Relaxed structures from a DFT study of the reaction Rh(cod)(Cp)* + O* → Rh(cyclo[CH2CH2CHCHCH2CHCHCH])(Cp)* + OH* on Rh(111) precovered with 7.6 O per nm²

They can include metastable forms and reference structures, such as a clean host or a free molecule. Learned potentials proposed many of the starting structures, and made any amorphous part.

A slab (O12Rh100), relaxed in rev-vdW-DF2 with the first 50 atoms held:
112
Lattice="13.4753 0 0 -6.7377 11.67 0 0 0 27.5" pbc="T T F"
Rh 0 1.556 6
Rh 2.695 1.556 6
Rh 5.39 1.556 6
Rh 8.085 1.556 6
Rh 10.78 1.556 6
Rh -1.347 3.89 6
Rh 1.348 3.89 6
Rh 4.043 3.89 6
Rh 6.738 3.89 6
Rh 9.433 3.89 6
Rh -2.695 6.224 6
Rh 0 6.224 6
Rh 2.695 6.224 6
Rh 5.39 6.224 6
Rh 8.085 6.224 6
Rh -4.043 8.558 6
Rh -1.347 8.558 6
Rh 1.348 8.558 6
Rh 4.043 8.558 6
Rh 6.738 8.558 6
Rh -5.39 10.892 6
Rh -2.695 10.892 6
Rh 0 10.892 6
Rh 2.695 10.892 6
Rh 5.39 10.892 6
Rh 1.348 0.778 8.2
Rh 4.043 0.778 8.2
Rh 6.738 0.778 8.2
Rh 9.433 0.778 8.2
Rh 12.128 0.778 8.2
Rh 0 3.112 8.2
Rh 2.695 3.112 8.2
Rh 5.39 3.112 8.2
Rh 8.085 3.112 8.2
Rh 10.78 3.112 8.2
Rh -1.347 5.446 8.2
Rh 1.348 5.446 8.2
Rh 4.043 5.446 8.2
Rh 6.738 5.446 8.2
Rh 9.433 5.446 8.2
Rh -2.695 7.78 8.2
Rh 0 7.78 8.2
Rh 2.695 7.78 8.2
Rh 5.39 7.78 8.2
Rh 8.085 7.78 8.2
Rh -4.043 10.114 8.2
Rh -1.347 10.114 8.2
Rh 1.348 10.114 8.2
Rh 4.043 10.114 8.2
Rh 6.738 10.114 8.2
Rh 5.377 0.002 10.342
Rh 4.047 2.328 10.325
Rh 9.434 2.332 10.328
Rh 8.09 4.675 10.337
Rh 5.377 9.331 10.35
Rh 0.008 0.01 10.374
Rh 8.087 0.012 10.393
Rh 1.352 2.345 10.373
Rh 6.727 2.332 10.431
Rh 12.116 2.327 10.358
Rh -0.01 4.68 10.363
Rh 2.699 4.658 10.367
Rh 5.399 4.666 10.404
Rh 10.779 4.662 10.381
Rh -1.345 6.996 10.356
Rh 1.353 7.011 10.357
Rh 4.038 6.993 10.398
Rh 6.734 7.013 10.364
Rh 9.422 7.007 10.381
Rh -2.697 9.328 10.375
Rh 2.691 9.337 10.368
Rh 8.072 9.331 10.371
Rh 0.006 9.353 10.362
Rh -4.049 11.669 10.397
Rh 4.049 11.655 10.368
Rh -2.748 6.189 12.522
Rh -1.348 8.52 12.537
Rh -0.045 10.934 12.525
Rh 5.423 10.937 12.545
Rh 10.802 1.513 12.564
Rh -0.001 1.577 12.562
Rh 2.688 1.585 12.581
Rh -1.415 3.887 12.6
Rh 4.059 3.854 12.564
Rh 9.493 3.907 12.603
Rh 2.698 6.159 12.564
Rh 8.108 6.29 12.609
Rh -4.032 8.507 12.595
Rh 2.711 10.869 12.641
Rh 5.393 1.557 12.732
Rh 8.117 1.565 12.677
Rh 1.306 3.889 12.656
Rh 6.779 3.901 12.666
Rh -0.037 6.249 12.718
Rh 5.339 6.193 12.655
Rh 3.95 8.533 12.653
Rh 1.314 8.61 12.687
Rh 6.706 8.582 12.701
Rh -5.371 10.937 12.685
Rh -2.686 10.857 12.659
O 6.8 5.507 13.842
O 9.528 0.769 13.867
O 3.943 2.401 13.875
O -0.124 3.061 13.855
O 8.187 3.166 13.863
O 1.416 5.46 13.868
O 5.304 7.767 13.867
O -0.111 7.866 13.9
O 2.671 9.352 13.937
O -4.016 10.016 13.867
O 6.661 10.222 13.87
O -1.268 11.589 13.897
